Relaxed structures from a DFT study of an O vacancy near the interface of amorphous HfO2 on amorphous InGaZnO4

They can include metastable forms and reference structures, such as a clean host or a free molecule. Learned potentials proposed many of the starting structures, and made any amorphous part.

A reaction's end (Ga20H2Hf40In20O159Zn20, charge +2), relaxed in r2SCAN:
261
Lattice="11 0 0 0 11 0 0 0 26.3517" pbc="T T T"
O 7.886 1.034 0.039
O 6.069 8.402 0.086
In 1.726 9.341 0.224
O 4.378 5.719 0.438
O 5.194 0.092 0.464
Ga 0.883 4.366 0.721
O 3.439 8.287 0.674
In 9.512 2.186 0.884
O 10.389 5.624 0.872
Zn 5.249 2.031 0.99
O 0.217 7.992 1.123
O 7.639 9.784 1.531
Zn 6.998 7.528 1.587
O 7.193 5.453 1.683
In 4.847 9.588 1.828
In 1.902 1.068 1.917
In 9.71 9.585 1.865
O 0.76 10.318 1.854
O 0.808 2.884 2.001
O 1.849 5.402 1.993
Zn 7.276 0.599 2.072
O 3.687 2.179 2.2
Ga 9.01 5.538 2.218
In 3.645 6.622 2.198
O 6.659 2.438 2.326
O 8.8 7.48 2.315
Ga 0.665 6.809 2.484
O 9.262 0.885 2.649
O 9.251 3.692 2.617
O 5.368 7.766 2.771
O 3.222 10.48 2.837
Zn 2.948 3.798 2.881
Zn 6.197 4.215 2.861
O 2.005 7.849 3.16
O 5.866 10.877 3.413
O 4.529 4.901 3.461
O 10.471 5.96 3.644
Ga 1.641 9.645 3.572
Zn 4.261 0.974 3.713
Zn 8.187 2.47 3.825
In 0.118 3.881 3.781
O 10.353 9.312 3.939
O 1.238 0.654 4.088
O 7.669 6 4.526
In 9.141 7.62 4.527
In 10.212 0.398 4.594
O 2.01 4.018 4.594
In 5.816 7.167 4.718
Ga 6.854 10.381 4.856
O 6.808 3.258 5.015
O 3.721 6.828 4.987
O 7.297 8.648 5.008
O 8.201 0.661 5.246
O 10.168 2.672 5.161
O 3.774 1.787 5.399
O 2.135 9.496 5.434
In 3.686 4.792 5.527
Ga 7.283 4.803 5.865
Zn 5.497 2.149 6.041
In 2.059 0.648 6.062
Ga 3.054 8.063 6.118
O 6.005 0.109 6.345
O 5.652 5.562 6.358
O 9.933 7.552 6.495
O 0.008 10.782 6.504
O 4.785 8.523 6.75
Zn 0.402 8.845 6.744
Ga 10.62 3.101 6.893
Ga 7.787 0.973 7.093
O 8.378 4.896 7.346
O 0.102 4.809 7.369
O 1.847 7.513 7.375
O 1.025 1.986 7.537
Ga 4.906 10.188 7.512
O 3.245 4.416 7.589
Ga 9.768 6.123 7.595
O 6.507 2.252 7.713
Zn 5.716 7.041 7.665
O 9.242 2.177 7.77
O 3.194 10.866 7.766
Zn 1.743 5.705 7.98
O 8.542 10.63 8.104
In 10.475 0.453 8.456
Zn 2.318 2.769 8.643
O 7.323 7.271 8.693
O 0.63 9.573 8.836
In 7.82 3.504 8.886
O 5.833 10.448 9.056
Ga 4.388 4.631 9.155
O 4.608 6.515 9.163
In 7.639 9.213 9.261
Ga 2.392 10.106 9.266
Zn 5.553 1.428 9.423
O 10.343 6.638 9.351
O 4.026 2.787 9.54
O 2.429 5.614 9.919
O 6.175 4.537 9.959
Ga 10.972 8.301 10.017
O 3.683 9.005 9.977
O 7.21 2.049 10.316
O 9.262 3.97 10.325
O 1.983 0.405 10.447
O 10.075 0.939 10.488
O 1.425 2.985 10.526
Ga 3.25 7.251 10.456
In 6.369 6.643 10.556
O 9.345 8.961 10.567
Ga 9.693 5.674 10.818
O 1.453 7.961 11.107
O 6.53 8.785 11.06
Ga 4.988 9.885 11.094
O 4.952 0.734 11.219
Ga 1.833 4.61 11.318
In 8.21 0.731 11.497
In 3.221 1.848 11.453
In 10.571 2.817 11.483
Zn 0.585 0.109 11.691
Zn 6.537 3.279 11.738
O 8.214 6.328 11.684
O 4.537 6.751 11.786
O 0.103 5.056 11.873
O 3.364 3.968 12.127
In 8.801 8.41 12.544
O 10.946 9.653 12.714
O 4.398 9.513 12.835
Ga 4.27 5.337 12.92
O 7.417 2.024 13.014
Ga 1.062 8.168 12.98
O 8.085 10.432 13.033
O 10.651 1.428 13.057
O 6.009 4.576 13.062
O 2.478 0.954 13.222
O 10.489 7.163 13.281
H 8.799 3.416 13.427
H 9.294 3.997 13.417
O 2.22 6.518 13.396
Zn 7.473 5.887 13.581
O 1.023 3.665 13.668
Zn 5.709 8.524 13.695
O 7.362 7.742 13.852
Zn 9.978 10.692 13.998
Hf 0.52 5.534 14.076
Zn 3.257 10.329 14.099
Hf 1.262 1.902 14.515
O 1.893 8.736 14.629
Hf 7.177 0.916 14.694
O 4.307 5.503 14.784
O 5.43 2.206 15.183
O 7.545 4.891 15.256
Hf 3.108 7.17 15.326
Hf 5.709 4.166 15.365
O 4.815 8.203 15.441
O 0.4 0.144 15.467
O 8.674 10.757 15.476
O 10.217 5.644 15.631
O 5.829 10.757 15.732
O 8.242 2.265 15.764
O 1.718 5.659 15.816
O 2.677 2.449 15.899
O 10.883 2.627 15.97
O 3.056 10.707 15.993
Hf 9.147 4.079 16.283
Hf 9.774 1.017 16.591
Hf 4.375 1.121 16.617
Hf 1.264 9.669 16.697
O 7.519 7.732 16.937
O 10.723 8.112 17.037
Hf 5.988 9.062 16.986
O 2.392 7.859 17.137
O 5.551 4.412 17.312
Hf 0.543 6.292 17.376
Hf 1.696 3.241 17.532
O 10.856 4.276 17.667
O 10.289 10.496 17.83
O 8.29 4.634 17.941
O 5.838 1.524 18.012
O 5.128 7.52 18.07
Hf 8.99 8.64 18.138
Hf 6.727 6.126 18.239
O 9.263 1.921 18.333
O 3.433 2.278 18.295
O 7.483 10.029 18.27
O 4.819 10.115 18.41
O 2.063 10.266 18.369
O 2.069 5.114 18.515
O 0.945 1.909 18.741
Hf 3.49 8.531 19.042
Hf 5.218 3.243 19.155
O 10.574 6.133 19.296
O 8.116 7.164 19.304
Hf 9.822 3.711 19.359
Hf 6.269 0.27 19.679
Hf 9.845 0.378 19.692
Hf 2.561 0.803 19.742
O 1.653 7.769 19.703
O 5.789 5.3 19.765
O 9.981 9.039 19.927
O 6.819 2.518 20.175
Hf 1.377 5.773 20.344
O 4.557 1.268 20.374
O 8.614 4.731 20.528
O 2.996 9.924 20.614
O 8.129 0.051 20.672
O 0.59 0.156 20.701
O 0.399 4.043 20.72
O 4.234 7.616 20.687
O 9.732 2.148 20.801
O 4.153 3.818 20.792
Hf 9.259 6.624 20.966
Hf 0.78 9.091 21.076
O 2.277 2.017 21.387
O 5.987 9.946 21.41
Hf 4.648 5.726 21.611
O 0.152 7.031 21.744
Hf 7.487 3.566 21.776
Hf 0.405 2.26 21.925
O 7.939 7.828 21.87
O 2.522 5.91 21.974
Hf 4.125 2.337 22.332
O 6.5 5.23 22.303
Hf 4.192 9.219 22.272
Hf 7.9 9.785 22.335
O 10.086 9.577 22.534
O 2.095 8.669 22.605
O 4.022 0.223 22.838
O 6.15 2.414 22.882
O 8.946 5.624 22.858
O 5.094 7.4 23.104
O 4.15 4.294 23.213
O 8.692 2.927 23.271
O 0.622 0.831 23.47
O 0.409 3.424 23.546
Hf 1.536 6.945 23.46
Hf 7.244 6.748 23.578
O 8.513 0.147 23.936
O 7.262 8.797 24.074
O 3.265 2.128 24.299
Hf 9.688 4.427 24.377
Hf 10.38 10.437 24.364
O 3.955 9.27 24.517
O 6.117 0.311 24.562
Hf 7.307 1.992 24.589
O 0.086 6.032 24.595
O 2.956 6.332 24.698
Hf 4.122 0.247 24.869
O 5.893 5.844 24.892
O 0.607 8.641 24.876
Hf 1.208 2.064 25.035
Hf 4.007 4.348 25.183
O 8.491 6.358 25.256
Hf 4.575 7.421 25.332
O 5.58 3.068 25.721
O 8.252 3.594 25.651
Hf 7.261 10.024 25.778
O 10.779 0.808 25.919
O 10.754 3.349 25.942
Hf 10.159 7.297 25.865
O 9.291 9.266 25.881
O 2.267 3.7 26.018
O 2.381 0.41 26.119
Zn 6.86 4.836 26.244

A reaction's end (Ga20H2Hf40In20O159Zn20, charge +2), relaxed in r2SCAN:
261
Lattice="11 0 0 0 11 0 0 0 26.3517" pbc="T T T"
O 7.884 1.038 0.034
O 6.072 8.408 0.068
In 1.728 9.345 0.214
O 4.379 5.727 0.439
O 5.192 0.096 0.46
Ga 0.89 4.365 0.716
O 3.442 8.294 0.673
In 9.52 2.19 0.879
O 10.4 5.628 0.89
Zn 5.25 2.032 0.983
O 0.225 8 1.111
O 7.64 9.784 1.522
Zn 7.014 7.543 1.567
O 7.207 5.464 1.667
In 4.847 9.592 1.822
In 9.717 9.606 1.849
O 0.766 10.327 1.843
In 1.909 1.071 1.917
O 0.801 2.88 1.993
O 1.861 5.4 1.983
Zn 7.278 0.603 2.058
O 3.692 2.179 2.197
Ga 9.013 5.539 2.24
In 3.644 6.634 2.201
O 6.653 2.442 2.332
O 8.816 7.489 2.297
Ga 0.664 6.802 2.462
O 9.266 0.882 2.635
O 9.25 3.688 2.631
Zn 6.19 4.231 2.807
O 5.383 7.77 2.752
O 3.222 10.475 2.841
Zn 2.96 3.804 2.868
O 1.996 7.849 3.149
O 4.542 4.91 3.446
O 5.871 10.88 3.402
O 10.482 5.96 3.642
Ga 1.63 9.643 3.57
Zn 4.261 0.969 3.71
Zn 8.164 2.474 3.817
In 0.13 3.878 3.783
O 10.367 9.332 3.922
O 1.244 0.654 4.091
O 7.711 5.993 4.489
In 9.155 7.639 4.495
In 10.218 0.412 4.591
O 2.027 4.023 4.578
In 5.837 7.168 4.692
Ga 6.861 10.385 4.841
O 3.728 6.849 4.956
O 7.309 8.654 4.995
O 6.826 3.248 5.056
O 8.205 0.671 5.228
O 10.215 2.66 5.176
O 3.775 1.76 5.397
O 2.111 9.486 5.44
In 3.703 4.814 5.508
Ga 7.315 4.818 5.848
In 2.053 0.661 6.071
Zn 5.473 2.17 6.059
Ga 3.049 8.057 6.111
O 6.023 0.108 6.34
O 5.691 5.608 6.298
O 9.953 7.579 6.45
O 0.003 10.789 6.514
O 4.775 8.532 6.741
Zn 0.429 8.856 6.731
Ga 10.647 3.095 6.91
Ga 7.78 0.996 7.068
O 0.124 4.81 7.346
O 8.392 4.915 7.35
O 1.86 7.502 7.392
O 3.319 4.48 7.54
Ga 9.808 6.133 7.516
Ga 4.913 10.195 7.493
O 1.016 1.97 7.601
Zn 5.666 7.026 7.645
O 6.48 2.239 7.73
O 9.226 2.191 7.751
O 3.199 10.854 7.75
Zn 1.787 5.659 7.963
O 8.527 10.662 8.105
In 10.457 0.466 8.469
O 7.287 7.277 8.65
In 7.807 3.489 8.872
O 0.654 9.614 8.881
Zn 2.156 2.378 9.03
O 5.803 10.429 9.07
Ga 4.3 4.591 9.155
O 4.597 6.515 9.176
In 7.616 9.209 9.189
O 10.37 6.693 9.258
Ga 2.425 10.115 9.268
Zn 5.548 1.415 9.457
O 3.974 2.748 9.595
O 6.135 4.494 9.938
O 2.482 5.52 9.962
Ga 10.966 8.338 10.034
O 3.656 9.007 10.061
O 2.083 0.558 10.328
O 7.238 2.013 10.306
O 9.287 3.911 10.318
Ga 3.248 7.214 10.447
O 10.164 1.006 10.511
In 6.365 6.581 10.496
O 9.327 9.021 10.544
Ga 9.703 5.639 10.62
O 1.371 2.99 10.776
O 6.55 8.757 11.046
O 1.432 7.878 11.105
Ga 4.996 9.864 11.15
O 5.008 0.708 11.289
In 8.318 0.713 11.468
Ga 1.841 4.642 11.453
O 8.27 6.358 11.495
In 3.336 1.888 11.585
Zn 0.704 0.24 11.672
In 10.5 2.926 11.73
Zn 6.653 3.228 11.756
O 0.091 5.25 11.84
O 4.553 6.742 11.807
O 3.415 3.974 12.206
In 8.386 8.414 12.355
H 10.424 6.749 12.502
O 0.147 9.728 12.661
Ga 4.479 5.274 12.882
O 4.415 9.441 12.875
O 7.53 1.974 12.994
Ga 1.138 8.214 12.99
O 8.098 10.393 12.999
O 10.628 1.401 13.127
O 6.162 4.507 13.096
O 2.475 0.899 13.219
O 10.405 7.268 13.325
O 2.03 6.517 13.46
O 0.979 3.64 13.567
H 9.329 4.646 13.641
Zn 7.894 5.618 13.611
O 7.248 7.438 13.735
Zn 5.587 8.239 13.719
Zn 10.001 10.591 13.931
Hf 0.405 5.432 14.18
Zn 3.318 10.285 14.156
Hf 1.271 1.869 14.529
Hf 7.206 0.942 14.687
O 4.306 5.506 14.724
O 1.891 8.727 14.687
O 5.464 2.216 15.162
Hf 3.043 7.091 15.34
Hf 5.686 4.189 15.4
O 8.721 10.789 15.425
O 0.434 0.154 15.473
O 7.451 5.005 15.501
O 4.732 8.171 15.474
O 5.846 10.755 15.724
O 8.256 2.296 15.771
O 1.692 5.519 15.847
O 10.208 5.76 15.792
O 2.695 2.479 15.859
O 10.912 2.674 15.935
O 3.07 10.724 16.016
Hf 9.117 4.121 16.307
Hf 9.802 1.045 16.564
Hf 4.398 1.14 16.598
Hf 1.244 9.654 16.704
O 7.504 7.752 16.916
Hf 5.966 9.065 16.985
O 2.35 7.782 17.146
O 10.728 8.128 17.057
O 5.447 4.386 17.339
Hf 0.547 6.302 17.437
Hf 1.699 3.259 17.513
O 10.844 4.253 17.697
O 10.284 10.498 17.795
O 5.838 1.514 18.005
O 8.272 4.574 18.003
O 5.125 7.5 18.072
Hf 8.974 8.636 18.123
Hf 6.719 6.105 18.212
O 9.265 1.898 18.322
O 3.429 2.263 18.271
O 7.472 10.027 18.262
O 4.818 10.093 18.427
O 2.06 10.214 18.374
O 2.072 5.092 18.547
O 0.955 1.882 18.693
Hf 3.489 8.503 19.049
Hf 5.2 3.228 19.158
O 10.576 6.13 19.309
O 8.117 7.139 19.274
Hf 9.807 3.679 19.367
Hf 6.266 0.259 19.676
Hf 9.844 0.353 19.67
Hf 2.558 0.788 19.717
O 1.654 7.74 19.709
O 5.811 5.284 19.762
O 9.978 9.036 19.91
O 6.816 2.502 20.166
O 4.55 1.269 20.361
Hf 1.374 5.743 20.373
O 8.64 4.717 20.572
O 2.996 9.91 20.61
O 8.127 0.038 20.656
O 0.594 0.142 20.681
O 0.397 4.015 20.725
O 4.238 7.605 20.693
O 9.739 2.111 20.793
O 4.144 3.822 20.794
Hf 9.251 6.624 20.967
Hf 0.784 9.08 21.065
O 2.275 2.001 21.363
O 5.981 9.949 21.41
Hf 4.649 5.724 21.615
O 0.148 7.022 21.748
Hf 7.452 3.561 21.763
O 7.919 7.83 21.848
Hf 0.405 2.23 21.915
O 2.523 5.911 21.99
Hf 4.111 2.331 22.328
O 6.5 5.236 22.307
Hf 4.187 9.22 22.272
Hf 7.9 9.786 22.324
O 10.083 9.572 22.522
O 2.09 8.669 22.601
O 4.02 0.221 22.833
O 6.133 2.404 22.878
O 8.952 5.668 22.882
O 5.093 7.407 23.11
O 8.671 2.941 23.25
O 4.15 4.291 23.215
O 0.633 0.816 23.465
O 0.398 3.405 23.535
Hf 1.528 6.952 23.471
Hf 7.243 6.759 23.58
O 8.516 0.154 23.927
O 7.279 8.801 24.067
O 3.256 2.121 24.288
Hf 9.694 4.418 24.357
Hf 10.379 10.432 24.354
O 3.943 9.273 24.517
O 6.117 0.306 24.556
Hf 7.3 1.994 24.582
O 0.082 6.026 24.605
O 2.95 6.335 24.701
Hf 4.121 0.248 24.865
O 5.887 5.843 24.885
O 0.604 8.634 24.867
Hf 1.208 2.062 25.03
Hf 4.018 4.353 25.186
O 8.472 6.364 25.283
Hf 4.57 7.423 25.332
O 8.262 3.589 25.64
O 5.583 3.06 25.71
Hf 7.266 10.027 25.771
O 10.774 0.81 25.907
O 10.758 3.356 25.936
Hf 10.153 7.292 25.872
O 9.295 9.271 25.878
O 2.276 3.694 26.015
O 2.381 0.413 26.116
Zn 6.905 4.869 26.217

A reaction's end (Ga20H2Hf40In20O159Zn20, charge +2), relaxed in r2SCAN:
261
Lattice="11 0 0 0 11 0 0 0 26.3517" pbc="T T T"
O 7.892 1.036 0.003
O 6.094 8.404 0.085
In 1.743 9.346 0.241
O 5.204 0.089 0.451
O 4.42 5.72 0.45
Ga 0.913 4.366 0.732
O 3.464 8.294 0.677
In 9.495 2.212 0.872
O 10.417 5.635 0.905
Zn 5.265 2.034 0.988
O 0.23 8.01 1.127
O 7.651 9.802 1.526
Zn 7.011 7.548 1.615
O 7.21 5.469 1.709
In 4.861 9.6 1.836
In 1.925 1.08 1.938
In 9.728 9.62 1.865
O 0.784 10.334 1.86
O 0.846 2.899 2.02
O 1.873 5.409 2.001
Zn 7.293 0.617 2.068
O 3.717 2.186 2.213
Ga 9.026 5.55 2.244
In 3.666 6.623 2.211
O 6.696 2.465 2.294
O 8.823 7.5 2.31
Ga 0.678 6.813 2.482
O 9.287 0.89 2.621
O 9.272 3.7 2.632
O 5.377 7.784 2.789
Zn 2.985 3.802 2.925
Zn 6.193 4.226 2.87
O 3.241 10.482 2.855
O 2.019 7.858 3.153
O 5.883 10.906 3.404
O 4.54 4.928 3.491
Ga 1.655 9.648 3.59
Zn 4.268 0.979 3.735
O 10.483 5.975 3.656
Zn 8.198 2.489 3.827
In 0.144 3.9 3.793
O 10.367 9.341 3.935
O 1.273 0.657 4.1
O 7.662 6.036 4.528
In 9.144 7.652 4.519
In 10.238 0.43 4.585
O 2.033 4.02 4.623
In 5.803 7.193 4.752
Ga 6.875 10.408 4.844
O 6.811 3.276 5.008
O 3.705 6.839 5.025
O 7.302 8.675 4.998
O 8.217 0.699 5.216
O 10.209 2.678 5.167
O 3.784 1.791 5.418
O 2.129 9.482 5.46
In 3.658 4.821 5.613
Ga 7.281 4.826 5.854
In 2.074 0.657 6.092
Zn 5.503 2.172 6.054
Ga 3.058 8.067 6.176
O 6.032 0.129 6.338
O 5.644 5.561 6.373
O 9.958 7.584 6.469
O 0.027 10.815 6.49
Zn 0.427 8.87 6.741
O 4.814 8.513 6.764
Ga 10.648 3.117 6.906
Ga 7.821 1.003 7.075
O 0.149 4.83 7.331
O 8.397 4.921 7.314
Ga 9.814 6.131 7.54
O 1.869 7.528 7.454
Ga 4.953 10.19 7.506
O 1.041 2.003 7.59
O 9.252 2.189 7.747
O 6.529 2.27 7.715
O 3.218 4.472 7.699
Zn 5.683 7.006 7.715
O 3.236 10.841 7.757
Zn 1.73 5.739 8.145
O 8.567 10.639 8.067
In 10.491 0.473 8.444
Zn 2.306 2.788 8.739
O 7.329 7.256 8.674
O 0.679 9.637 8.817
In 7.813 3.552 8.872
O 5.884 10.444 9.05
In 7.683 9.196 9.207
Ga 4.315 4.637 9.339
O 4.641 6.513 9.268
O 10.469 6.691 9.261
Ga 2.452 10.103 9.276
Zn 5.626 1.446 9.427
O 4.066 2.754 9.541
O 9.441 4.043 10.048
Ga 0.015 8.357 9.975
O 3.731 8.992 10.008
O 6.174 4.52 10.108
O 2.516 5.55 10.14
O 7.298 2.104 10.326
O 2.067 0.451 10.413
O 10.095 0.956 10.48
O 9.387 9.001 10.521
In 6.449 6.64 10.585
Ga 3.29 7.248 10.565
O 1.529 3.021 10.674
Ga 9.766 5.717 10.694
O 1.479 7.996 11.067
O 6.61 8.8 11.056
Ga 5.054 9.885 11.078
O 5.044 0.725 11.207
In 10.565 2.861 11.347
In 8.19 0.692 11.468
In 3.323 1.839 11.465
O 8.317 6.371 11.556
Zn 0.659 0.206 11.654
Ga 1.928 4.582 11.662
Zn 6.543 3.306 11.815
O 0.06 5.07 11.868
O 4.652 6.793 11.917
O 3.657 3.937 12.101
In 8.711 8.36 12.453
H 8.901 3.978 12.675
O 0.077 9.765 12.676
O 4.43 9.524 12.808
H 8.672 3.306 12.932
Ga 4.527 5.287 12.948
Ga 1.066 8.217 12.93
O 10.68 1.569 13.044
O 7.22 1.865 12.989
O 8.181 10.383 12.994
O 2.514 0.994 13.242
O 6.223 4.583 13.328
O 2.129 6.54 13.301
O 10.463 7.302 13.314
O 1.301 3.813 13.568
Zn 5.611 8.323 13.609
O 7.322 7.658 13.803
Zn 9.997 10.713 13.923
Hf 0.315 5.576 13.996
Zn 7.74 5.879 14.136
Zn 3.287 10.343 14.053
Hf 1.264 2.02 14.434
O 1.907 8.765 14.59
Hf 7.11 0.886 14.707
O 9.516 5.092 14.724
O 4.102 5.385 14.778
O 5.41 2.162 15.241
Hf 3.001 7.114 15.216
O 4.749 8.087 15.385
O 8.674 10.787 15.436
O 0.392 0.164 15.471
Hf 5.518 4.133 15.492
O 8.218 2.286 15.727
O 5.786 10.701 15.721
O 1.3 5.927 15.779
O 2.656 2.475 15.904
O 7.2 5.082 15.904
O 10.924 2.655 15.962
O 3.054 10.673 15.961
Hf 9.063 4.013 16.352
Hf 9.775 1.015 16.543
Hf 1.322 9.682 16.59
Hf 4.331 1.084 16.651
O 7.527 7.746 16.895
Hf 5.935 8.997 16.937
O 2.449 7.86 17.105
O 10.709 8.131 17.106
O 5.196 4.277 17.411
Hf 1.607 3.248 17.507
O 10.821 4.516 17.474
Hf 0.785 6.529 17.708
O 10.062 10.553 17.912
O 5.787 1.486 18.021
O 8.303 4.612 18.09
Hf 6.74 6.03 18.142
O 5.124 7.473 18.059
O 9.284 2.119 18.22
Hf 8.916 8.64 18.173
O 3.31 2.164 18.3
O 7.331 9.956 18.29
O 4.72 10.096 18.348
O 1.934 10.297 18.323
O 2.103 5.015 18.566
O 0.8 2.015 18.803
Hf 3.512 8.491 19.02
Hf 5.113 3.189 19.192
Hf 9.896 3.898 19.35
O 8.077 7.085 19.251
O 10.626 5.991 19.405
O 1.632 7.611 19.538
Hf 9.806 0.637 19.634
Hf 6.235 0.238 19.659
Hf 2.494 0.777 19.742
O 5.829 5.202 19.749
O 9.99 8.664 19.969
O 6.77 2.432 20.157
O 4.49 1.247 20.369
Hf 1.476 5.679 20.493
O 8.176 0.01 20.587
O 8.679 4.777 20.624
O 2.933 9.875 20.562
O 0.479 0.135 20.655
O 4.228 7.588 20.668
O 9.647 2.3 20.81
O 4.045 3.835 20.805
O 0.478 4.017 20.812
Hf 9.284 6.716 20.964
Hf 0.714 9.065 21.063
O 2.226 1.951 21.415
O 5.978 9.964 21.396
Hf 4.715 5.703 21.618
Hf 7.503 3.508 21.696
O 0.245 6.978 21.767
O 7.872 7.851 21.831
Hf 0.362 2.258 21.955
O 2.608 5.945 22.075
Hf 4.1 2.317 22.335
O 6.559 5.198 22.308
Hf 4.163 9.2 22.264
Hf 7.881 9.793 22.313
O 10.118 9.524 22.51
O 2.082 8.688 22.576
O 4.013 0.193 22.825
O 6.141 2.387 22.842
O 9.019 5.773 22.918
O 5.113 7.402 23.086
O 4.196 4.274 23.226
O 8.665 2.985 23.272
O 0.617 0.822 23.471
Hf 1.548 6.991 23.522
O 0.4 3.417 23.565
Hf 7.272 6.755 23.572
O 8.538 0.155 23.875
O 7.301 8.803 24.067
O 3.253 2.097 24.279
Hf 9.69 4.453 24.384
Hf 10.376 10.433 24.355
O 6.126 0.303 24.541
O 3.951 9.254 24.503
Hf 7.27 2.028 24.584
O 0.114 6.034 24.644
O 2.975 6.338 24.736
Hf 4.128 0.234 24.862
O 5.909 5.848 24.882
O 0.629 8.638 24.881
Hf 1.212 2.054 25.047
Hf 4.035 4.36 25.194
O 8.486 6.345 25.315
Hf 4.599 7.425 25.341
O 5.585 3.037 25.688
O 8.262 3.601 25.667
Hf 7.271 10.032 25.776
O 10.778 0.801 25.907
Hf 10.162 7.298 25.893
O 9.303 9.275 25.875
O 10.767 3.36 25.957
O 2.291 3.69 26.014
O 2.394 0.41 26.122
Zn 6.931 4.917 26.245
